Relaxed structures: Fd-3m ZnGa2O4(111) on Cm InGa3N4(010) [wurtzite (11-20)]

2 cells of ZnGa2O4(111) on 1 of InGa3N4(010), with [1-10] along [001]; the film is strained by +4.7% and −3.5% in the plane and −0.2% along its normal. The learned potential PET-MAD placed the film on the substrate, for up to three pairs of terminations. DFT then relaxed up to 6 Å on each side of the interface, with the rest of the substrate held and the rest of the film rigid, and the same atoms of each slab alone.

The interface (74 Ga, 14 In, 56 N, 64 O and 16 Zn atoms), relaxed in r2SCAN+rVV10:
224
Lattice="5.6767 0 0 0.0513 10.6655 0 0 0 56" pbc="T T F"
N 0.993 0.773 7.321
N 2.895 3.227 7.533
In 2.765 5.261 7.474
N 0.87 6.091 7.479
N 2.797 8.745 7.663
Ga 2.637 10.587 7.745
Ga 1.182 2.551 7.776
Ga 1.158 7.874 7.826
In 5.63 0.019 8.996
N 3.924 6.105 9.024
N 3.65 0.702 9.138
Ga 3.817 2.658 9.113
N 0.016 3.348 9.124
Ga 5.699 5.362 9.062
Ga 3.828 8.039 9.133
N 5.69 8.57 9.191
N 1.018 0.766 10.705
In 2.882 5.346 10.723
N 0.857 5.998 10.746
Ga 2.792 0.013 10.779
Ga 0.97 2.702 10.791
N 2.871 3.216 10.769
Ga 0.977 7.957 10.802
N 2.851 8.668 10.786
In 0.002 0 12.384
N 3.672 0.67 12.384
Ga 3.78 2.625 12.384
N 5.662 3.346 12.384
Ga 5.674 5.354 12.384
N 3.914 6.117 12.384
Ga 3.816 8.043 12.384
N 0.043 8.541 12.384
Ga 2.81 0.021 14.016
N 1.05 0.784 14.016
Ga 0.952 2.711 14.016
N 2.856 3.208 14.016
In 2.866 5.333 14.016
N 0.859 6.002 14.016
Ga 0.968 7.957 14.016
N 2.85 8.679 14.016
In 0.002 0 15.648
N 3.672 0.67 15.648
Ga 3.78 2.625 15.648
N 5.662 3.346 15.648
Ga 5.674 5.354 15.648
N 3.914 6.117 15.648
Ga 3.816 8.043 15.648
N 0.043 8.541 15.648
Ga 2.81 0.021 17.279
N 1.05 0.784 17.279
Ga 0.952 2.711 17.279
N 2.856 3.208 17.279
In 2.866 5.333 17.279
N 0.859 6.002 17.279
Ga 0.968 7.957 17.279
N 2.85 8.679 17.279
In 0.002 0 18.911
N 3.672 0.67 18.911
Ga 3.78 2.625 18.911
N 5.662 3.346 18.911
Ga 5.674 5.354 18.911
N 3.914 6.117 18.911
Ga 3.816 8.043 18.911
N 0.043 8.541 18.911
Ga 2.81 0.021 20.543
N 1.05 0.784 20.543
Ga 0.952 2.711 20.543
N 2.856 3.208 20.543
In 2.866 5.333 20.543
N 0.859 6.002 20.543
Ga 0.968 7.957 20.543
N 2.85 8.679 20.543
In 0.002 0 22.175
N 3.672 0.67 22.175
Ga 3.78 2.625 22.175
N 5.662 3.346 22.175
Ga 5.674 5.354 22.175
N 3.914 6.117 22.175
Ga 3.816 8.043 22.175
N 0.043 8.541 22.175
Ga 2.81 0.021 23.806
N 1.05 0.784 23.806
Ga 0.952 2.711 23.806
N 2.856 3.208 23.806
In 2.866 5.333 23.806
N 0.859 6.002 23.806
Ga 0.968 7.957 23.806
N 2.85 8.679 23.806
Ga 3.808 2.585 25.35
N 5.679 3.314 25.395
Ga 5.648 5.327 25.362
N 3.921 6.149 25.422
N 0.048 8.597 25.421
N 3.671 0.644 25.452
Ga 3.829 8.091 25.477
In 0.055 0.059 25.581
N 2.855 3.235 26.947
N 0.858 6.11 26.931
In 2.78 5.342 26.967
Ga 1.029 2.628 27.075
Ga 0.936 8.06 27.084
Ga 2.849 0.032 27.179
N 2.847 8.694 27.18
N 1.051 0.707 27.366
Ga 4.11 2.562 28.217
Ga 5.513 5.325 28.269
N 5.665 3.519 28.399
N 3.897 0.781 28.612
N 3.819 6.114 28.617
N 5.69 8.415 28.717
Ga 3.8 8.104 28.861
In 0.198 10.543 29.348
Ga 3.314 5.203 30.123
Zn 3.223 1.46 30.424
Zn 0.482 7.197 30.377
O 3.343 8.511 30.83
O 1.647 0.568 30.946
O 3.272 3.524 30.916
O 1.904 5.966 31.05
O 4.744 0.591 31.214
O 4.701 5.94 31.207
O 0.489 8.875 31.237
O 0.438 3.322 31.286
Ga 1.927 9.62 32.104
Ga 0.424 1.577 32.168
Ga 3.326 6.947 32.196
Ga 1.829 4.156 32.254
Ga 4.752 4.187 32.283
Ga 4.817 9.608 32.271
O 3.268 5.087 33.189
O 1.786 2.482 33.346
O 2.033 7.85 33.294
O 4.623 7.874 33.331
O 3.314 10.185 33.31
O 0.549 10.524 33.279
O 4.787 2.517 33.386
O 0.468 4.891 33.467
Zn 3.289 1.43 33.999
Zn 0.491 6.808 33.977
Ga 0.459 3.227 34.619
Ga 3.304 8.575 34.599
Zn 3.3 5.044 35.193
Zn 0.494 10.393 35.215
O 0.448 1.616 35.826
O 3.312 6.949 35.826
O 1.769 4 35.861
O 4.83 3.998 35.862
O 2.017 9.331 35.862
O 4.633 9.332 35.861
O 3.286 1.399 35.954
O 0.474 6.732 35.954
Ga 1.872 2.316 36.992
Ga 4.711 2.314 36.994
Ga 0.464 4.982 36.993
Ga 1.898 7.646 36.994
Ga 4.736 7.649 36.992
Ga 3.327 10.315 36.993
O 0.456 3.231 38.031
O 3.32 8.563 38.031
O 1.973 0.63 38.124
O 4.588 0.632 38.123
O 1.775 5.965 38.123
O 4.837 5.963 38.124
O 3.294 3.014 38.159
O 0.482 8.346 38.159
Zn 3.304 4.926 38.781
Zn 0.492 10.259 38.781
Ga 3.285 1.427 39.39
Ga 0.472 6.759 39.39
Zn 0.454 3.259 39.998
Zn 3.318 8.592 39.998
O 0.465 5.171 40.62
O 3.329 10.504 40.62
O 1.983 2.221 40.656
O 4.598 2.222 40.655
O 3.304 4.954 40.748
O 1.786 7.555 40.655
O 4.847 7.553 40.656
O 0.491 10.287 40.748
Ga 1.864 0.536 41.788
Ga 4.702 0.538 41.785
Ga 3.293 3.204 41.787
Ga 1.889 5.871 41.785
Ga 4.728 5.869 41.788
Ga 0.481 8.537 41.787
O 3.286 1.453 42.825
O 0.473 6.786 42.825
O 1.99 4.185 42.918
O 4.605 4.187 42.917
O 1.792 9.52 42.917
O 4.854 9.518 42.918
O 0.448 1.236 42.953
O 3.312 6.569 42.953
Zn 0.458 3.111 43.579
Zn 3.321 8.5 43.66
Ga 3.303 4.986 44.153
Ga 0.491 10.216 44.226
Zn 3.286 1.347 44.739
Zn 0.471 6.775 44.789
O 1.777 0.374 45.421
O 4.798 0.383 45.425
O 3.302 3.246 45.351
O 1.967 5.641 45.427
O 4.65 5.637 45.423
O 0.491 8.626 45.411
O 3.328 8.34 45.586
O 0.466 3.058 45.675
Ga 1.934 4.013 46.482
Ga 4.674 4.008 46.481
Ga 0.456 1.111 46.556
Ga 3.323 6.599 46.712
Ga 1.907 9.134 46.759
Ga 4.759 9.133 46.758
O 3.308 4.762 47.543
O 0.496 10.162 47.575
O 1.988 7.469 47.689
O 4.67 7.465 47.678
O 3.335 9.896 47.733
O 1.818 2.169 47.844
O 4.778 2.175 47.84
Zn 3.303 0.997 47.944
O 0.468 4.604 47.905
Zn 0.49 6.522 48.055
Ga 0.462 2.979 48.676

The strained slab of Fd-3m ZnGa2O4(111) alone (32 Ga, 64 O and 16 Zn atoms), relaxed in r2SCAN+rVV10:
112
Lattice="5.6767 0 0 0.0513 10.6655 0 0 0 32" pbc="T T F"
Ga 3.294 5.185 6.727
Zn 3.268 1.646 7.345
Zn 0.456 7.175 7.445
O 3.288 3.562 7.488
O 1.935 6.006 7.525
O 4.659 6 7.525
O 1.777 0.694 7.713
O 4.761 0.702 7.72
O 0.475 8.939 7.658
O 0.451 3.403 7.845
O 3.315 8.67 7.801
Ga 1.903 9.69 8.641
Ga 4.727 9.695 8.64
Ga 0.437 1.563 8.691
Ga 3.305 7.062 8.832
Ga 1.823 4.151 8.918
Ga 4.763 4.155 8.92
O 3.294 5.12 9.708
O 0.482 10.497 9.806
O 1.791 2.527 9.967
O 4.786 2.531 9.97
O 0.457 4.926 10.036
O 1.982 7.805 9.961
O 4.638 7.794 9.958
O 3.32 10.206 9.98
Zn 3.287 1.392 10.609
Zn 0.474 6.828 10.651
Ga 0.455 3.191 11.245
Ga 3.319 8.621 11.172
Zn 0.488 10.352 11.744
Zn 3.3 5.069 11.821
O 0.447 1.61 12.436
O 3.311 6.942 12.436
O 1.768 3.993 12.47
O 4.829 3.992 12.471
O 2.017 9.325 12.471
O 4.632 9.326 12.47
O 3.286 1.393 12.564
O 0.474 6.725 12.564
Ga 1.871 2.31 13.601
Ga 4.71 2.307 13.603
Ga 0.463 4.975 13.602
Ga 1.898 7.64 13.603
Ga 4.736 7.643 13.601
Ga 3.327 10.308 13.602
O 0.456 3.224 14.64
O 3.32 8.557 14.64
O 1.973 0.624 14.734
O 4.588 0.625 14.732
O 1.775 5.958 14.732
O 4.837 5.957 14.734
O 3.294 3.007 14.768
O 0.481 8.34 14.768
Zn 3.304 4.92 15.39
Zn 0.491 10.252 15.39
Ga 3.285 1.42 15.999
Ga 0.472 6.753 15.999
Zn 0.453 3.253 16.607
Zn 3.317 8.585 16.607
O 0.464 5.165 17.23
O 3.328 10.498 17.23
O 1.982 2.214 17.265
O 4.598 2.216 17.264
O 1.786 7.548 17.264
O 4.846 7.547 17.265
O 3.303 4.948 17.357
O 0.491 10.281 17.357
Ga 1.863 0.53 18.397
Ga 4.701 0.532 18.395
Ga 3.293 3.198 18.396
Ga 1.889 5.865 18.395
Ga 4.727 5.863 18.397
Ga 0.48 8.531 18.396
O 3.286 1.447 19.434
O 0.473 6.78 19.434
O 1.99 4.179 19.527
O 4.605 4.181 19.526
O 1.792 9.513 19.526
O 4.854 9.512 19.527
O 0.447 1.23 19.562
O 3.311 6.562 19.562
Zn 0.457 3.104 20.189
Zn 3.321 8.493 20.27
Ga 3.302 4.979 20.762
Ga 0.491 10.21 20.836
Zn 3.285 1.34 21.349
Zn 0.471 6.768 21.399
O 1.776 0.368 22.03
O 4.798 0.377 22.034
O 3.301 3.24 21.96
O 1.967 5.635 22.036
O 4.65 5.631 22.032
O 0.49 8.619 22.02
O 3.328 8.334 22.195
O 0.465 3.051 22.284
Ga 1.934 4.006 23.092
Ga 4.674 4.002 23.09
Ga 0.455 1.105 23.166
Ga 3.322 6.593 23.322
Ga 1.907 9.127 23.369
Ga 4.759 9.126 23.367
O 3.308 4.756 24.152
O 0.496 10.155 24.185
O 1.988 7.463 24.298
O 4.67 7.459 24.287
O 3.335 9.89 24.342
O 4.778 2.169 24.45
O 1.818 2.163 24.453
O 0.467 4.598 24.514
Zn 3.302 0.991 24.553
Zn 0.49 6.516 24.664
Ga 0.462 2.973 25.285
